Relaxed structures from a DFT study of a vacancy of O in GeO2 (P42/mnm)

They can include metastable forms, forms that only their symmetry keeps from distorting, and reference structures, such as a clean host or a free molecule. Many lattices were held, and may come from another functional. Learned potentials proposed many of the starting structures, and made any amorphous part.

A supercell with the defect (48 Ge and 95 O atoms, charge +1, net moment 1 μB), relaxed in HSE06:
143
Lattice="0 8.8233 8.6103 8.8233 0 -8.6103 0 8.8233 -8.6103" pbc="T T T"
O 7.483 7.456 -14.351
O 7.971 9.672 -12.918
Ge 8.81 4.398 -11.482
O 7.481 7.455 -11.492
Ge 4.408 8.82 -11.482
O 5.762 10.174 -11.49
O 7.472 11.884 -11.49
O 7.968 5.263 -10.051
O 5.266 7.967 -10.053
O 3.555 9.678 -10.053
O 7.967 9.675 -10.05
Ge 6.619 11.03 -10.071
O 5.263 12.378 -10.05
Ge 6.62 6.618 -10.048
O 7.968 14.085 -10.04
O 7.472 3.061 -8.601
Ge 4.411 4.414 -8.607
O 5.765 5.766 -8.613
O 3.062 7.473 -8.627
O 7.47 7.48 -8.611
Ge 0.003 8.823 -8.607
Ge 4.404 8.816 -8.621
O 5.753 10.164 -8.636
O 3.068 11.882 -8.611
O 7.463 11.874 -8.619
Ge 8.81 13.221 -8.609
O 5.768 14.581 -8.606
O 7.481 16.278 -8.599
O 7.971 0.849 -7.173
Ge 6.616 2.205 -7.168
O 5.261 3.559 -7.173
O 3.559 5.277 -7.175
O 7.97 5.268 -7.175
Ge 2.236 6.648 -7.198
Ge 6.62 6.617 -7.177
O 0.866 7.97 -7.175
O 5.268 7.976 -7.18
O 3.564 9.679 -7.18
O 7.974 9.706 -7.162
Ge 2.206 11.032 -7.177
Ge 6.567 10.979 -7.226
O 5.294 12.385 -7.162
Ge 6.602 15.447 -7.17
O 7.942 14.038 -7.137
O 5.761 1.35 -5.74
O 3.045 3.072 -5.74
O 7.471 3.059 -5.74
Ge 4.417 4.417 -5.74
O 1.401 5.812 -5.74
O 5.764 5.769 -5.74
O 3.07 7.482 -5.74
O 7.468 7.48 -5.74
Ge 0.006 8.828 -5.74
Ge 4.396 8.807 -5.74
O 1.358 10.175 -5.74
O 5.772 10.183 -5.74
O 3.068 11.879 -5.74
Ge 4.402 13.238 -5.74
O 5.748 14.595 -5.74
Ge 6.616 2.205 -4.312
O 5.261 3.559 -4.307
O 3.559 5.277 -4.306
O 7.97 5.268 -4.306
Ge 2.237 6.648 -4.282
Ge 6.62 6.617 -4.304
O 0.866 7.97 -4.306
O 5.268 7.976 -4.301
O 3.564 9.679 -4.301
O 7.974 9.705 -4.319
Ge 2.206 11.032 -4.304
Ge 6.569 10.981 -4.256
O 0.856 12.382 -4.306
O 5.293 12.386 -4.319
O 7.942 14.038 -4.344
O 3.559 14.082 -4.303
Ge 6.602 15.448 -4.31
O 5.264 16.794 -4.307
O 3.044 3.069 -2.881
Ge 4.411 4.414 -2.873
O 1.346 5.757 -2.887
O 5.765 5.766 -2.868
O 3.062 7.474 -2.853
O 7.471 7.48 -2.87
Ge 0.003 8.823 -2.873
Ge 4.405 8.816 -2.861
O 1.354 10.177 -2.868
O 3.068 11.882 -2.87
O 7.463 11.875 -2.861
Ge -0.001 13.234 -2.872
Ge 4.413 13.238 -2.865
O 1.348 14.583 -2.873
O 5.769 14.581 -2.874
O 3.055 16.29 -2.873
O 5.753 10.165 -2.845
Ge 2.206 2.208 -1.437
O 0.851 3.556 -1.44
O 3.554 5.266 -1.438
Ge 2.195 6.606 -1.428
Ge 6.62 6.618 -1.433
O 0.854 7.966 -1.438
O 5.266 7.967 -1.428
O 3.556 9.678 -1.428
O 7.967 9.674 -1.43
Ge 2.206 11.031 -1.433
Ge 6.618 11.03 -1.41
O 0.851 12.379 -1.43
O 5.263 12.378 -1.431
O 3.554 14.089 -1.432
Ge 2.194 15.429 -1.442
O 0.854 16.789 -1.432
O 1.354 1.354 -0.002
Ge -0.001 4.411 0.001
Ge 4.413 4.415 -0.006
O 1.348 5.76 0.003
O 3.056 7.467 0.002
Ge 0.003 8.825 -0.006
Ge 4.408 8.82 0.001
O 1.346 10.18 0.004
O 5.763 10.174 0.009
O 3.043 11.893 0.011
O 1.346 14.58 0.017
O 0.856 3.559 1.435
O 3.56 5.259 1.432
Ge 2.205 6.617 1.436
O 0.847 7.971 1.432
O 5.264 7.97 1.436
O 3.559 9.676 1.436
Ge 2.213 11.013 1.44
O 0.802 12.354 1.474
Ge 0 4.412 2.87
O 1.353 5.765 2.87
O 3.059 7.471 2.87
Ge 0.003 8.813 2.87
Ge 4.41 8.822 2.87
O 1.36 10.16 2.87
Ge 0.141 13.376 2.87
Ge 2.205 6.617 4.304
O 0.848 7.971 4.308
O 3.559 9.676 4.304
Ge 2.212 11.014 4.3
O 0.803 12.354 4.267
Ge 0.004 8.824 5.746
O 1.346 10.18 5.736
